Relaxed structures: Hg0.375Mg0.625S0.8125Se0.1875/CdS0.75Se0.25 on InP(110)

Each layer is strained to the substrate's lattice, and an alloy is one quasirandom cell.

Bulk Hg0.375Mg0.625S0.8125Se0.1875, strained in its (110) plane (6 Hg, 10 Mg, 13 S and 3 Se atoms), relaxed in r2SCAN+rVV10:
32
Lattice="8.3226 0 0 0 11.77 0 0 0 8.0598" pbc="T T T"
S 2.097 4.304 1.015
S 6.23 4.398 1.019
Hg 4.137 5.892 1.015
S 2.205 10.259 1.02
S 6.156 10.287 1.016
Hg 0.036 11.651 0.993
Mg 4.161 11.748 1.028
Hg 0.03 5.823 1.058
S 4.041 1.396 3.021
Hg 6.214 2.759 3.01
Mg 2.082 2.898 3.026
S 0.044 7.541 2.997
Mg 6.243 8.81 2.991
Mg 2.121 8.875 3.045
S 0.088 1.441 3.068
S 4.152 7.462 3.072
S 2.176 4.362 5.013
Se 6.165 4.497 5.023
Hg 0.097 5.888 4.985
Mg 4.049 5.968 5.013
S 2.095 10.349 5.027
Se 6.223 10.366 5.035
Mg 0.062 11.754 5.047
Mg 4.094 0.029 5.056
S 0.096 1.465 7.003
Mg 2.085 2.941 7.031
S 4.115 7.433 6.986
Mg 2.162 8.93 7.029
S 4.043 1.41 7.085
Hg 6.219 2.79 7.061
Se 0.018 7.528 7.078
Mg 6.132 8.835 7.089

A superlattice of the two layers (32 Cd, 12 Hg, 20 Mg, 50 S and 14 Se atoms), relaxed in r2SCAN:
128
Lattice="8.3226 0 0 0 11.77 0 0 0 33.0002" pbc="T T T"
S 6.243 4.386 1.027
S 2.073 4.341 1.091
Hg 0.009 5.863 1.072
Hg 4.144 5.874 1.105
S 2.168 10.302 1.099
S 6.18 10.325 1.089
Hg 0.028 11.728 1.054
Mg 4.158 11.718 1.117
Hg 6.214 2.763 3.034
S 0.021 7.545 3.014
Mg 6.223 8.798 3.018
S 4.032 1.416 3.068
S 0.105 1.484 3.14
Mg 2.092 2.939 3.084
S 4.135 7.471 3.14
Mg 2.093 8.863 3.074
Se 6.167 4.51 5.048
Hg 0.102 5.902 5.015
Mg 4.074 0.023 5.077
S 2.187 4.386 5.079
Mg 4.063 5.982 5.084
S 2.087 10.334 5.065
Se 6.221 10.379 5.054
Mg 0.071 11.76 5.082
S 0.103 1.469 7.039
S 4.136 7.459 7.039
S 4.041 1.413 7.1
Hg 6.223 2.793 7.08
Mg 2.092 2.944 7.083
Se 0.019 7.547 7.108
Mg 2.17 8.928 7.077
Mg 6.146 8.875 7.121
S 2.094 4.324 9.107
S 6.225 4.396 9.109
Hg 0.015 5.838 9.149
Hg 4.144 5.907 9.12
S 2.208 10.27 9.113
S 6.15 10.304 9.116
Hg 0.035 11.661 9.096
Mg 4.156 11.768 9.101
S 4.036 1.412 11.088
Hg 6.221 2.762 11.111
Mg 2.093 2.936 11.117
S 0.025 7.551 11.091
Mg 6.227 8.815 11.081
Mg 2.099 8.873 11.121
S 0.106 1.462 11.168
S 4.139 7.477 11.176
Mg 4.076 0.018 13.098
S 2.186 4.391 13.102
Se 6.175 4.522 13.108
Hg 0.109 5.919 13.097
Mg 4.063 5.985 13.117
S 2.087 10.332 13.115
Se 6.226 10.377 13.122
Mg 0.074 11.767 13.134
S 0.105 1.476 15.092
S 4.043 1.469 15.071
Hg 6.234 2.815 15.149
Mg 2.079 2.961 15.114
S 4.131 7.436 15.095
Mg 2.16 8.905 15.117
Se 0.016 7.514 15.217
Mg 6.147 8.842 15.172
S 2.094 4.354 17.118
Cd 4.145 5.881 17.134
S 2.096 10.257 17.133
S 6.224 10.271 17.149
Cd 0.009 11.713 17.137
Cd 4.15 11.749 17.14
S 6.223 4.399 17.198
Cd 0.01 5.813 17.232
S 0.013 1.413 19.216
S 4.145 1.43 19.211
Cd 6.244 2.849 19.2
Cd 2.075 2.907 19.22
S 4.152 7.356 19.215
Cd 2.078 8.83 19.239
S 0.009 7.36 19.255
Cd 6.244 8.816 19.254
Cd 0 0.025 21.347
S 2.071 4.356 21.312
Se 6.251 4.364 21.343
Cd 0.058 5.899 21.311
Cd 4.103 5.878 21.277
S 2.066 10.303 21.316
S 6.258 10.302 21.322
Cd 4.162 11.735 21.279
S 0.02 1.427 23.476
Se 4.146 1.424 23.474
Cd 6.299 2.929 23.542
Cd 2.028 2.993 23.466
Se 4.153 7.341 23.467
Se 0.009 7.353 23.494
Cd 6.238 8.939 23.467
Cd 2.086 8.956 23.467
S 2.075 4.372 25.609
S 6.249 4.385 25.615
Cd 4.157 5.835 25.634
S 2.07 10.29 25.619
S 6.257 10.292 25.619
Cd 0.009 11.766 25.582
Cd 0.005 5.844 25.652
Cd 4.158 11.715 25.651
Cd 6.247 2.85 27.63
S 0.018 1.431 27.676
S 4.146 1.44 27.694
Cd 2.077 2.913 27.696
S 0.01 7.358 27.684
S 4.154 7.353 27.68
Cd 2.079 8.825 27.695
Cd 6.246 8.808 27.697
Cd 0.059 5.893 29.743
Cd 4.106 5.869 29.74
Cd 0.002 0.022 29.792
S 2.074 4.352 29.801
Se 6.253 4.357 29.783
S 2.072 10.311 29.766
S 6.255 10.311 29.76
Cd 4.164 11.751 29.764
S 0.017 1.417 31.926
Cd 2.042 2.966 31.939
Se 0.007 7.398 31.898
Se 4.158 7.364 31.909
Cd 2.093 8.986 31.931
Cd 6.234 8.983 31.924
Se 4.146 1.373 32.003
Cd 6.284 2.907 31.975
